Relaxed point defects in SiC (P63mc)

Each is one defect in a periodic cell, named by the atoms that it adds and removes. Nearby atoms may have rearranged, and its site needn't be the most stable one. Unless it was free, the lattice is the bulk crystal's, which may come from another functional.

One interstitial C atom (C55Si54, charge +1, atomic moments summing to 0.6 μB), loosely relaxed in r2SCAN:
109
Lattice="9.2356 0 0 4.6178 7.9982 0 0 0 15.1064" pbc="T T T"
C 9.226 0.041 1.819
C 3.178 0.069 1.773
C 6.186 0.007 1.89
C 1.555 2.681 1.875
C 4.649 2.706 1.876
C 7.702 2.689 1.869
C 3.097 5.348 1.881
C 9.253 5.345 1.875
C 6.186 5.375 1.871
Si 6.227 7.215 2.197
Si 3.11 1.82 2.473
Si 6.17 1.792 2.502
Si 9.235 1.812 2.485
Si 4.636 4.486 2.503
Si 7.715 4.464 2.496
Si 10.788 4.462 2.502
Si 9.254 7.122 2.489
Si 12.343 7.12 2.505
C 6.193 7.638 3.949
C 3.104 1.823 4.379
C 6.146 1.767 4.394
C 9.186 1.839 4.385
C 4.611 4.425 4.402
C 7.714 4.386 4.385
C 10.775 4.457 4.4
C 9.204 7.103 4.398
C 12.327 7.115 4.416
C 6.131 6.636 4.814
Si 4.604 0.892 5.032
Si 7.686 0.905 5.037
Si 1.502 1.12 5.019
Si 6.156 3.537 5.034
Si 3.068 3.576 5.036
Si 9.234 3.57 5.033
Si 10.763 6.234 5.033
Si 7.82 6.057 5.13
Si 4.452 6.107 5.203
C 1.52 0.881 6.881
C 4.603 0.895 6.912
C 7.683 0.897 6.916
C 3.059 3.559 6.921
C 6.145 3.561 6.916
C 9.23 3.562 6.92
C 10.759 6.226 6.923
C 4.552 6.191 7.028
C 7.709 6.2 6.978
Si 3.07 0.005 7.543
Si 6.141 0.01 7.554
Si 9.208 0.006 7.56
Si 4.602 2.674 7.552
Si 7.684 2.677 7.553
Si 10.759 2.67 7.559
Si 6.138 5.326 7.585
Si 9.243 5.33 7.594
Si 12.262 5.322 7.614
C 3.063 0.019 9.431
C 6.144 0.017 9.439
C 9.222 0.021 9.442
C 4.605 2.686 9.438
C 7.684 2.686 9.438
C 10.761 2.678 9.44
C 6.144 5.345 9.458
C 9.229 5.346 9.463
C 12.285 5.34 9.475
Si 1.529 0.9 10.066
Si 4.608 0.905 10.061
Si 7.685 0.907 10.065
Si 3.067 3.565 10.074
Si 6.148 3.566 10.073
Si 9.226 3.566 10.071
Si 4.604 6.235 10.069
Si 7.687 6.236 10.068
Si 10.763 6.238 10.082
C 1.539 0.91 11.947
C 4.615 0.908 11.944
C 7.694 0.908 11.948
C 3.077 3.576 11.948
C 9.237 3.575 11.949
C 7.696 6.242 11.949
C 6.155 3.572 11.954
C 4.616 6.242 11.951
C 10.775 6.24 11.951
Si 3.082 1.804 12.561
Si 6.158 1.792 12.572
Si 9.236 1.799 12.564
Si 4.619 4.463 12.571
Si 7.699 4.461 12.568
Si 10.778 4.462 12.575
Si 6.16 7.129 12.566
Si 9.245 7.124 12.562
Si 12.313 7.126 12.568
C 3.094 1.817 14.437
C 9.243 1.808 14.446
C 9.261 7.122 14.437
C 12.319 7.124 14.449
C 6.165 1.793 14.46
C 4.629 4.468 14.458
C 7.708 4.463 14.454
C 10.786 4.464 14.463
C 6.173 7.14 14.459
Si 3.133 0.042 15.02
Si 9.226 0.032 15.041
Si 6.173 0.013 15.09
Si 1.552 2.684 15.079
Si 4.636 2.691 15.085
Si 7.703 2.684 15.082
Si 6.174 5.344 15.068
Si 9.249 5.349 15.082
Si 3.092 5.35 15.088

One interstitial C atom (C55Si54, charge +3, atomic moments summing to 0.6 μB), loosely relaxed in r2SCAN:
109
Lattice="9.2356 0 0 4.6178 7.9982 0 0 0 15.1064" pbc="T T T"
Si 6.208 0.001 0.004
Si 7.73 2.639 0.004
Si 1.578 2.671 0.004
Si 3.105 5.314 0.005
Si 6.437 6.961 1.604
C 3.236 0.053 1.773
C 6.199 5.184 1.778
C 6.197 0.006 1.898
C 7.718 2.644 1.898
C 1.557 2.66 1.903
C 4.63 2.668 1.896
C 3.102 5.334 1.904
C 9.256 5.33 1.884
C 4.659 7.977 2.177
Si 3.093 1.793 2.523
Si 6.161 1.785 2.539
Si 4.622 4.439 2.525
Si 7.735 4.424 2.519
Si 10.785 4.45 2.532
Si 9.283 7.106 2.515
Si 9.245 1.893 2.604
Si 12.231 7.062 2.603
C 5.592 7.448 3.133
C 3.052 1.792 4.407
C 6.131 1.806 4.415
C 4.602 4.478 4.408
C 7.654 4.488 4.394
C 10.749 4.472 4.415
C 9.184 7.146 4.391
C 6 7.215 4.43
C 9.192 1.847 4.455
C 12.242 7.134 4.453
Si 3.052 3.585 5.049
Si 7.667 6.251 5.028
Si 4.593 0.92 5.053
Si 7.65 0.931 5.075
Si 1.494 1.044 5.116
Si 6.132 3.582 5.054
Si 9.2 3.625 5.075
Si 4.472 6.203 5.118
Si 10.707 6.239 5.075
C 4.598 0.915 6.927
C 7.675 0.919 6.941
C 3.058 3.584 6.926
C 6.139 3.584 6.927
C 9.209 3.598 6.943
C 10.74 6.249 6.943
C 7.652 6.264 6.904
C 1.516 0.925 6.953
C 4.59 6.249 6.954
Si 3.062 0.036 7.569
Si 6.135 0.033 7.574
Si 9.206 0.036 7.582
Si 4.601 2.694 7.562
Si 7.674 2.698 7.574
Si 10.753 2.714 7.58
Si 6.134 5.356 7.569
Si 9.2 5.372 7.574
Si 12.278 5.355 7.581
C 4.611 2.693 9.445
C 3.073 0.025 9.455
C 6.151 0.026 9.458
C 9.228 0.026 9.464
C 7.69 2.691 9.458
C 10.768 2.691 9.458
C 6.152 5.358 9.455
C 9.223 5.361 9.464
C 12.309 5.358 9.459
Si 1.538 0.904 10.074
Si 4.618 0.913 10.069
Si 7.692 0.911 10.08
Si 3.078 3.575 10.064
Si 6.154 3.571 10.069
Si 9.234 3.57 10.074
Si 4.621 6.244 10.075
Si 7.69 6.244 10.075
Si 10.778 6.245 10.073
C 3.09 3.567 11.942
C 1.559 0.889 11.986
C 4.635 0.9 11.959
C 7.713 0.897 11.977
C 6.172 3.561 11.959
C 9.263 3.551 11.966
C 4.643 6.23 11.985
C 7.722 6.223 11.979
C 10.808 6.225 11.965
Si 3.106 1.8 12.555
Si 6.174 1.783 12.582
Si 9.255 1.772 12.584
Si 4.627 4.433 12.556
Si 7.728 4.426 12.557
Si 10.8 4.445 12.578
Si 6.193 7.105 12.559
Si 9.281 7.114 12.556
Si 12.343 7.119 12.583
C 3.111 1.81 14.441
C 4.619 4.42 14.443
C 7.759 4.4 14.44
C 9.317 7.097 14.437
C 6.188 1.773 14.483
C 9.28 1.756 14.516
C 10.807 4.439 14.476
C 12.368 7.102 14.514
C 6.241 7.075 14.617
Si 3.256 0.074 15
Si 6.193 5.159 15.002
Si 4.65 2.659 15.104
Si 9.276 5.321 15.088
Si 4.649 7.993 15.065

One interstitial C atom (C55Si54, charge -1, atomic moments summing to 0.5 μB), loosely relaxed in r2SCAN:
109
Lattice="9.2356 0 0 4.6178 7.9982 0 0 0 15.1064" pbc="T T T"
Si 3.06 5.285 0.003
Si 6.149 5.312 0.002
Si 4.621 7.995 -0.001
C 2.025 2.453 1.235
C 9.231 0.004 1.905
C 4.665 2.635 1.907
C 7.687 2.638 1.889
C 3.056 5.289 1.912
C 6.151 5.321 1.891
C 9.241 5.321 1.886
C 7.713 7.969 1.895
C 10.781 7.973 1.895
Si 3.096 1.772 2.527
Si 6.165 1.758 2.524
C 10.638 2.7 2.471
Si 4.617 4.409 2.514
Si 7.697 4.423 2.506
Si 6.165 7.113 2.511
Si 9.233 7.097 2.517
Si 12.312 7.087 2.523
Si 9.139 1.754 2.654
Si 10.735 4.49 2.658
C 6.162 1.752 4.421
C 4.616 4.427 4.406
C 7.695 4.428 4.402
C 6.157 7.102 4.403
C 9.241 7.099 4.415
C 12.308 7.097 4.421
C 3.122 1.749 4.453
C 9.183 1.738 4.518
C 10.768 4.484 4.519
Si 1.543 0.888 5.032
Si 3.076 3.537 5.043
Si 6.153 3.538 5.023
Si 4.617 6.21 5.024
Si 7.695 6.213 5.021
Si 4.63 0.873 5.059
Si 7.671 0.864 5.084
Si 9.225 3.546 5.059
Si 10.769 6.235 5.081
C 1.538 0.877 6.925
C 4.627 0.871 6.942
C 3.079 3.546 6.931
C 6.153 3.545 6.915
C 9.224 3.549 6.942
C 4.615 6.211 6.914
C 7.692 6.211 6.914
C 7.679 0.87 6.954
C 10.77 6.228 6.952
Si 4.614 2.657 7.547
Si 10.769 2.659 7.547
Si 6.152 5.325 7.545
Si 12.31 5.328 7.548
Si 4.612 7.989 7.547
Si 7.693 7.991 7.545
Si 7.685 2.657 7.556
Si 9.228 5.33 7.555
Si 10.769 7.99 7.574
C 4.615 2.66 9.433
C 7.683 2.659 9.443
C 10.765 2.662 9.434
C 6.149 5.326 9.441
C 9.226 5.332 9.442
C 12.309 5.331 9.434
C 7.692 7.99 9.433
C 10.774 7.988 9.433
C 13.844 7.989 9.434
Si 1.531 0.874 10.044
Si 4.63 0.87 10.035
Si 3.077 3.549 10.044
Si 7.685 0.872 10.054
Si 6.15 3.545 10.069
Si 9.225 3.548 10.053
Si 4.612 6.211 10.068
Si 7.69 6.213 10.068
Si 10.773 6.22 10.052
C 1.535 0.869 11.916
C 4.65 0.854 11.888
C 7.683 0.862 11.924
C 3.08 3.542 11.915
C 9.226 3.543 11.929
C 10.777 6.221 11.921
C 6.152 3.54 11.956
C 4.615 6.204 11.955
C 7.693 6.208 11.955
Si 3.124 1.731 12.467
Si 9.21 1.747 12.521
Si 10.774 4.451 12.517
Si 6.157 1.753 12.575
Si 4.61 4.421 12.586
Si 7.694 4.426 12.585
Si 6.154 7.097 12.583
Si 9.242 7.094 12.571
Si 12.313 7.09 12.584
C 3.158 1.699 14.27
C 9.198 1.743 14.379
C 10.766 4.457 14.369
C 6.162 1.753 14.463
C 4.607 4.414 14.476
C 7.693 4.423 14.475
C 6.154 7.096 14.471
C 9.243 7.083 14.46
C 12.315 7.083 14.475
Si 1.579 2.613 14.715
Si 3.086 -0.001 15.086
Si 4.593 2.62 15.102
Si 7.703 2.636 15.096
Si 9.247 5.302 15.093
Si 10.778 7.974 15.104

One interstitial Si atom (C54Si55, charge +4), relaxed in r2SCAN:
109
Lattice="9.2356 0 0 4.6178 7.9982 0 0 0 15.1064" pbc="T T T"
C 3.115 0.004 1.876
C 6.139 0.001 1.877
C 1.577 2.672 1.877
C 4.629 2.651 1.898
C 7.68 2.672 1.877
C 3.087 5.284 1.877
C 6.165 5.285 1.876
C 9.244 5.32 1.89
C 4.628 7.984 1.955
Si 9.244 1.923 2.373
Si 6.293 7.024 2.372
Si 12.191 7.021 2.374
Si 3.098 1.776 2.512
Si 6.154 1.774 2.513
Si 4.624 4.418 2.512
Si 7.71 4.44 2.508
Si 10.772 4.44 2.509
Si 9.241 7.094 2.508
Si 4.624 7.991 3.785
C 9.238 1.723 4.393
C 3.106 1.788 4.406
C 6.139 1.785 4.407
C 4.621 4.407 4.406
C 7.692 4.436 4.402
C 10.787 4.435 4.402
C 6.116 7.132 4.389
C 9.238 7.115 4.402
C 12.361 7.133 4.392
Si 4.62 0.887 5.07
Si 3.079 3.553 5.072
Si 6.16 3.552 5.07
Si 9.236 3.599 5.07
Si 7.731 6.201 5.069
Si 10.739 6.2 5.07
Si 1.678 0.973 5.175
Si 7.564 0.967 5.173
Si 4.616 6.053 5.177
C 4.616 0.892 6.935
C 9.233 3.546 6.925
C 3.076 3.558 6.936
C 6.155 3.558 6.936
C 7.683 6.232 6.924
C 10.784 6.231 6.925
C 1.542 0.896 6.974
C 7.69 0.895 6.972
C 4.615 6.216 6.975
Si 3.092 0.004 7.604
Si 6.137 0.004 7.604
Si 9.232 0.006 7.605
Si 4.614 2.672 7.59
Si 7.687 2.689 7.604
Si 10.776 2.689 7.605
Si 6.165 5.325 7.605
Si 9.231 5.34 7.575
Si 12.298 5.325 7.606
C 3.073 0.01 9.468
C 6.148 0.01 9.468
C 9.228 0.011 9.466
C 4.61 2.678 9.462
C 7.69 2.679 9.467
C 10.767 2.68 9.468
C 6.151 5.342 9.468
C 9.228 5.344 9.452
C 12.305 5.343 9.469
Si 1.535 0.897 10.092
Si 4.613 0.899 10.092
Si 7.69 0.897 10.092
Si 3.076 3.561 10.092
Si 6.15 3.56 10.092
Si 9.23 3.562 10.09
Si 4.613 6.227 10.092
Si 7.691 6.229 10.089
Si 10.77 6.229 10.09
C 1.538 0.893 11.976
C 4.616 0.892 11.97
C 7.694 0.892 11.976
C 3.076 3.558 11.97
C 6.155 3.558 11.97
C 9.234 3.56 11.971
C 4.616 6.223 11.976
C 7.696 6.224 11.971
C 10.772 6.224 11.972
Si 3.083 1.78 12.579
Si 6.154 1.78 12.58
Si 9.236 1.779 12.576
Si 4.618 4.439 12.579
Si 7.696 4.444 12.577
Si 10.775 4.444 12.577
Si 6.159 7.109 12.575
Si 9.236 7.11 12.578
Si 12.313 7.109 12.576
C 3.086 1.775 14.476
C 6.158 1.774 14.477
C 9.24 1.775 14.499
C 4.622 4.433 14.477
C 7.702 4.44 14.471
C 10.776 4.44 14.471
C 6.162 7.104 14.497
C 9.239 7.103 14.471
C 12.316 7.103 14.498
Si 4.623 7.991 15.028
Si 3.1 0.001 15.067
Si 6.147 0 15.068
Si 1.562 2.669 15.066
Si 4.624 2.657 15.091
Si 7.687 2.669 15.067
Si 3.084 5.304 15.067
Si 6.163 5.305 15.067
Si 9.241 5.325 15.083
